Relaxed structures: Bi on InAlAs2(001)

The contact is strained to fit the semiconductor's face, in one or more orientations, and the learned potential PET-MAD chose the terminations. DFT then relaxed each cell, with the semiconductor's middle held.

A periodic cell with two interfaces (Al20As40Bi41In24), relaxed in r2SCAN:
125
Lattice="4.1556 8.3112 0 -8.3112 4.1556 0 -0.9195 -3.5371 42.5071" pbc="T T T"
As -6.233 4.156 0
As -2.078 4.156 0
As 2.078 4.156 0
As -2.078 8.311 0
As 2.078 8.311 0
In -2.078 2.078 1.603
In -6.233 6.233 1.603
In -2.078 6.233 1.603
In 2.078 6.233 1.603
In -2.078 10.389 1.603
As -4.156 2.078 3.206
As 0 2.078 3.206
As -4.156 6.233 3.206
As 0 6.233 3.206
As -4.156 10.389 3.206
Al 0 0 4.554
Al -4.156 4.156 4.554
Al 0 4.156 4.554
Al -4.156 8.311 4.554
Al 0 8.311 4.554
As -2.078 4.142 5.905
As -6.232 4.161 5.903
As 2.079 4.159 5.909
As -2.079 8.304 5.905
As 2.077 8.309 5.906
In -2.079 2.069 7.52
In -6.226 6.236 7.513
In -2.086 6.22 7.503
In 2.076 6.238 7.518
In -2.081 10.389 7.499
As -4.166 2.038 9.105
As 0.008 2.084 9.127
As -4.149 6.24 9.119
As -0.012 6.182 9.117
As -4.152 10.449 9.114
Al -4.189 4.13 10.44
Al -0.018 8.25 10.448
Al -4.158 8.36 10.422
Al 0.011 0.044 10.518
Al -0.003 4.133 10.51
As -2.12 0.057 11.819
As -2.121 4.041 11.814
As 2.115 4.119 11.83
As -2.099 8.392 11.796
As -6.205 4.155 11.866
In -5.454 6.226 13.349
In 2.51 6.255 13.274
In -5.679 2.118 13.529
Bi -2.413 6.221 13.45
In -2.64 2.025 13.587
Bi -4.01 10.74 15.561
Bi -0.865 1.237 15.949
Bi 1.148 5.299 16.1
Bi -6.304 6.527 16.15
Bi -2.04 4.579 16.627
Bi -4.922 3.356 16.729
Bi 0.011 8.699 16.715
Bi -2.904 7.568 16.788
Bi 1.309 5.51 19.208
Bi -0.843 1.335 19.479
Bi -3.696 0.138 19.722
Bi -1.566 4.338 19.716
Bi -7.87 2.234 19.842
Bi -5.01 3.442 19.816
Bi -2.939 7.572 19.838
Bi -5.803 6.421 19.871
Bi -0.637 1.258 22.616
Bi -8.125 2.422 22.88
Bi -6.057 6.524 22.924
Bi -1.891 4.492 23.015
Bi 1.481 5.356 22.96
Bi -2.635 7.488 23.218
Bi -3.911 0.341 23.277
Bi -4.714 3.314 23.259
Bi 1.442 5.454 26.051
Bi -0.679 1.238 26.204
Bi -1.42 4.26 26.233
Bi -2.779 7.485 26.312
Bi -3.552 0.101 26.351
Bi -7.645 2.176 26.392
Bi -4.801 3.395 26.383
Bi -5.651 6.376 26.428
Bi -0.463 1.112 29.277
Bi -1.573 4.398 29.318
Bi -7.939 2.252 29.534
Bi -5.84 6.419 29.553
Bi -4.393 3.17 29.747
Bi 1.625 5.223 29.683
Bi -2.445 7.37 29.689
Bi -3.694 0.205 29.762
In -3.002 -1.465 32.226
In -7.123 3.254 32.328
In 1.204 1.996 32.443
In -2.951 6.354 32.428
In -3.085 3.52 32.466
As -0.942 2.708 33.813
As -0.924 -1.436 33.852
As -5.107 2.689 33.942
As -0.856 6.849 33.935
As -5.059 6.897 33.924
Al -0.972 0.64 35.218
Al -0.856 4.758 35.245
Al -5.072 8.97 35.243
Al -5.071 0.612 35.266
Al -5.085 4.79 35.296
As -7.154 0.62 36.601
As -3.004 0.625 36.616
As -7.196 4.783 36.6
As -2.966 4.771 36.596
As 1.186 4.775 36.619
In -2.997 -1.459 38.209
In -7.153 2.696 38.209
In -2.997 2.696 38.209
In 1.158 2.696 38.209
In -2.997 6.852 38.209
As -0.919 -1.459 39.812
As -5.075 2.696 39.812
As -0.92 2.696 39.812
As -5.075 6.852 39.812
As -0.919 6.852 39.812
Al -5.075 0.619 41.159
Al -0.919 0.619 41.159
Al -5.075 4.774 41.159
Al -0.919 4.774 41.159
Al -5.075 8.93 41.159

A periodic cell with two interfaces (Al24As48Bi37In22), relaxed in r2SCAN:
131
Lattice="8.3112 0 0 0 12.4669 0 -3.8952 -1.7093 37.825" pbc="T T T"
As 2.078 0 0
As 6.233 0 0
As 2.078 4.156 0
As 6.233 4.156 0
As 2.078 8.311 0
As 6.233 8.311 0
In 2.078 2.078 1.603
In 6.233 2.078 1.603
In 2.078 6.233 1.603
In 6.233 6.233 1.603
In 2.078 10.389 1.603
In 6.233 10.389 1.603
As 0 2.078 3.206
As 4.156 2.078 3.206
As 0 6.233 3.206
As 4.156 6.233 3.206
As 0 10.389 3.206
As 4.156 10.389 3.206
Al 0 0 4.554
Al 4.156 0 4.554
Al 0 4.156 4.554
Al 4.156 4.156 4.554
Al 0 8.311 4.554
Al 4.156 8.311 4.554
As 2.085 -0.008 5.92
As 6.229 -0.002 5.924
As 2.084 4.159 5.905
As 6.229 4.164 5.923
As 2.074 8.303 5.912
As 6.238 8.318 5.923
In 2.126 2.086 7.499
In 6.229 2.082 7.519
In 2.061 6.226 7.513
In 6.224 6.244 7.529
In 2.076 10.372 7.518
In 6.243 10.39 7.538
As 0.034 2.073 9.075
As -0.005 6.192 9.146
As 4.129 6.287 9.145
As 4.149 10.351 9.142
As 4.169 2.101 9.162
As 0.016 10.413 9.152
Al 0.007 8.3 10.447
Al 4.137 -0.026 10.461
Al 0.124 0.059 10.487
Al 0.038 4.085 10.474
Al 4.13 4.218 10.475
Al 4.087 8.323 10.572
As 6.278 0.018 11.701
As 6.233 4.13 11.831
As 6.262 8.206 11.824
As 2.151 -0.127 11.919
As 2.087 4.16 11.869
As 1.958 8.319 11.954
Bi 6.528 10.383 13.539
Bi 2.596 2.012 13.587
Bi 5.797 2.029 13.586
Bi 6.584 6.147 13.68
Bi 1.499 6.185 13.752
Bi 1.315 10.194 13.965
Bi 3.191 -0.278 16.382
Bi 0.444 8.172 16.44
Bi 0.551 1.337 16.532
Bi 5.594 3.729 16.582
Bi 3.08 5.397 16.745
Bi 6.264 9.893 16.794
Bi 2.147 9.927 18.277
Bi -0.903 5.422 18.439
Bi 4.697 1.425 18.473
Bi 4.557 8.017 18.549
Bi -1.025 -0.245 18.633
Bi 1.511 3.528 18.556
Bi 0.171 7.691 20.839
Bi 2.885 -0.447 20.92
Bi 6.004 4.063 20.916
Bi 3.527 5.802 20.884
Bi 6.078 9.565 20.905
Bi 0.343 1.236 21.305
Bi 1.695 3.825 22.647
Bi 1.948 9.659 22.644
Bi 4.611 1.259 22.744
Bi 4.454 7.966 22.894
Bi -0.703 5.693 22.984
Bi -1.211 -0.344 23.431
Bi -1.451 2.007 25.484
Bi 1.786 6.867 25.524
In 2.609 10.55 25.483
Bi 1.536 2.76 25.553
Bi 3.742 0.781 25.676
Bi 4.399 8.292 26.221
Bi 0.152 9.206 26.604
In 2.198 4.814 27.603
Bi -1.804 5.115 27.609
In -1.643 0.631 28.113
In -1.749 7.927 28.661
As 4.224 0.351 29.022
As 0.72 0.34 29.097
As 4.337 4.539 29.204
As 4.128 8.713 29.183
As 0.232 4.48 29.342
As 0.711 8.74 29.324
Al 4.417 2.324 30.5
Al 4.433 10.853 30.514
Al 0.289 2.271 30.572
Al 0.286 6.582 30.618
Al 4.315 6.632 30.561
Al 0.308 10.888 30.583
As -1.821 2.442 31.9
As 2.367 2.457 31.92
As -1.861 6.61 31.902
As -1.803 10.76 31.904
As 2.384 10.762 31.95
As 2.317 6.599 31.985
In -1.817 0.369 33.527
In 2.338 0.369 33.527
In -1.817 4.524 33.527
In 2.338 4.524 33.527
In -1.817 8.68 33.527
In 2.338 8.68 33.527
As 0.26 0.369 35.13
As 4.416 0.369 35.13
As 0.26 4.524 35.13
As 4.416 4.524 35.13
As 0.26 8.68 35.13
As 4.416 8.68 35.13
Al 0.26 2.446 36.477
Al 4.416 2.446 36.477
Al 0.26 6.602 36.477
Al 4.416 6.602 36.477
Al 0.26 10.758 36.477
Al 4.416 10.758 36.477
